Relaxed surfaces of In2SnZnP4 (I-4)

Miller indices refer to the conventional cell with roughly a = 5.8 Å, c = 11.5 Å. A slab's termination, or an adsorbate's site, needn't be the most stable one. Unless it was free, the lattice is the bulk crystal's, which may come from another functional.

A (100) slab (8 In, 16 P, 4 Sn and 4 Zn atoms), relaxed in r2SCAN+rVV10:
32
Lattice="5.7654 0 0 0 11.4917 0 0 0 26.0501" pbc="T T F"
P 1.97 8.059 7.12
P 3.497 9.662 7.227
In 5.632 8.829 8.595
Sn 2.487 0.1 8.722
In 2.522 6.345 8.886
Zn 0.635 2.113 9.107
P 1.457 4.223 9.925
P 4.38 1.341 9.99
P 4.406 7.257 10.259
P 1.403 9.976 10.318
In 2.982 2.822 11.527
Sn 0.049 5.64 11.548
Zn 2.831 8.56 11.552
In 5.674 11.431 11.685
P 1.482 7.198 12.948
P 4.497 4.153 13.047
P 4.151 9.898 13.003
P 1.401 1.452 13.102
In 2.974 5.685 14.365
Zn 0.052 2.814 14.498
In 5.666 8.568 14.523
Sn 2.834 11.385 14.502
P 1.479 4.23 15.732
P 4.242 1.511 15.791
P 4.268 7.087 16.06
P 1.426 9.969 16.125
Zn 2.247 7.859 16.943
In 0.361 0.599 17.164
Sn 0.395 5.846 17.328
In 3.016 3.083 17.455
P 5.151 3.916 18.823
P 0.913 2.313 18.93

A (102) slab (10 In, 20 P, 5 Sn and 5 Zn atoms), relaxed in r2SCAN+rVV10 with the first 8 atoms held:
40
Lattice="5.7654 0 0 0 16.2794 0 0 0 22.6754" pbc="T T F"
P 1.352 16.255 11.24
In 2.883 2.014 11.327
P 1.501 4.158 11.309
Zn 2.883 6.084 11.327
P 1.531 8.032 11.323
Sn 2.883 10.154 11.327
In 2.883 14.224 11.327
P 1.382 12.17 11.436
P 1.324 8.259 6.969
P 1.36 12.137 7.046
P 1.236 4.067 7.066
P 1.225 16.203 7.089
In 2.517 1.98 7.688
In 2.51 6.201 7.658
Zn 2.462 10.159 7.67
Sn 2.504 14.195 7.702
In 0.077 8.16 9.174
P 4.237 10.151 9.201
In 0.014 12.173 9.241
Zn 0.068 16.261 9.22
P 4.45 1.92 9.287
Sn 5.764 4.069 9.267
P 4.417 14.348 9.278
P 4.314 6.106 9.424
P 4.308 6.064 13.237
In 0.044 4.002 13.425
In 0.006 8.145 13.381
P 4.408 10.288 13.358
P 4.432 14.118 13.364
Sn 0.009 16.251 13.419
P 4.268 1.992 13.464
Zn 0.103 12.201 13.484
Sn 2.529 6.023 14.944
Zn 2.481 1.993 14.956
In 2.494 10.211 15.003
In 2.482 14.198 14.997
P 1.297 0.075 15.55
P 1.39 3.969 15.616
P 1.299 8.051 15.642
P 1.157 12.185 15.635

A (001) slab (12 In, 24 P, 6 Sn and 6 Zn atoms), relaxed in r2SCAN+rVV10 with the first 28 atoms held:
48
Lattice="8.1534 0 0 0 8.1534 0 0 0 31.5776" pbc="T T F"
P 2.017 0.105 11.543
P 2.06 3.971 11.543
P 6.094 4.182 11.543
P 6.137 8.048 11.543
Zn 2.038 2.038 12.916
In 6.115 2.038 12.916
In 2.038 6.115 12.916
Zn 6.115 6.115 12.916
P 3.971 2.017 14.288
P 0.105 2.06 14.288
P 4.182 6.137 14.288
P 8.048 6.094 14.288
In 0 0 15.789
Sn 4.077 0 15.789
Sn 0 4.077 15.789
In 4.077 4.077 15.789
P 6.094 0.105 17.289
P 6.137 3.971 17.289
P 2.017 4.182 17.289
P 2.06 8.048 17.289
In 2.038 2.038 18.662
Zn 6.115 2.038 18.662
Zn 2.038 6.115 18.662
In 6.115 6.115 18.662
P 8.048 2.017 20.034
P 4.182 2.06 20.034
P 0.105 6.137 20.034
P 3.971 6.094 20.034
In 6.115 6.115 8.249
Zn 6.115 2.038 8.317
P 0.169 1.989 8.412
P 3.907 2.087 8.412
P 3.75 6.062 8.488
P 0.326 6.168 8.488
Sn 0.028 0.064 10.04
In 4.042 0.067 10.015
In 0.035 4.01 10.015
Sn 4.049 4.012 10.04
Sn 0.115 0.083 21.545
Sn 3.962 3.993 21.545
In 4.013 0.072 21.559
In 0.063 4.005 21.559
P 6.177 0.134 23.032
P 6.053 3.943 23.032
P 2.039 0.923 23.087
P 2.037 3.154 23.087
Zn 6.115 6.115 23.355
In 6.115 2.038 25.103

A (102) slab (16 In, 32 P, 8 Sn and 8 Zn atoms), relaxed in r2SCAN+rVV10 with the first 30 atoms held:
64
Lattice="5.7654 0 0 0 16.2794 0 0 0 28.7801" pbc="T T F"
In 2.883 2.014 11.327
P 1.501 4.158 11.309
Zn 2.883 6.084 11.327
P 1.531 8.032 11.323
Sn 2.883 10.154 11.327
In 2.883 14.224 11.327
P 1.382 12.17 11.436
P 4.234 6.074 13.275
P 4.383 10.256 13.344
In 0 4.042 13.362
In 0 8.112 13.362
Zn 0 12.182 13.362
P 4.414 14.13 13.358
Sn 0 16.252 13.362
P 4.265 1.989 13.47
P 1.352 12.172 15.31
P 1.501 0.074 15.379
Zn 2.883 2 15.397
P 1.531 3.948 15.393
Sn 2.883 6.07 15.397
In 2.883 10.14 15.397
In 2.883 14.21 15.397
P 1.382 8.087 15.505
P 4.234 1.99 17.345
In 0 4.028 17.432
P 4.383 6.172 17.414
Zn 0 8.098 17.432
P 4.414 10.046 17.428
Sn 0 12.168 17.432
In 0 16.238 17.432
P 1.319 8.262 6.969
P 1.352 12.123 7.042
P 1.24 4.076 7.058
P 1.219 16.204 7.081
In 2.505 1.984 7.684
In 2.517 6.21 7.658
Zn 2.466 10.152 7.672
Sn 2.487 14.187 7.696
In 0.079 8.161 9.181
P 4.238 10.152 9.203
In 0.012 12.173 9.238
Zn 0.038 16.259 9.194
P 4.44 1.921 9.281
Sn 0 4.071 9.259
P 4.404 14.342 9.271
P 4.317 6.107 9.425
P 1.339 16.255 11.211
P 4.247 14.18 17.565
P 1.422 8.074 19.343
Sn 2.897 1.983 19.526
In 2.921 6.009 19.524
In 2.884 10.152 19.498
P 1.518 12.298 19.466
P 1.544 16.13 19.472
P 1.385 3.999 19.571
Zn 2.967 14.216 19.611
Zn 5.37 3.997 21.063
Sn 5.407 8.028 21.053
In 5.364 12.226 21.108
In 5.365 16.215 21.107
P 4.178 2.088 21.667
P 4.268 5.97 21.717
P 4.18 10.062 21.749
P 4.039 14.203 21.751
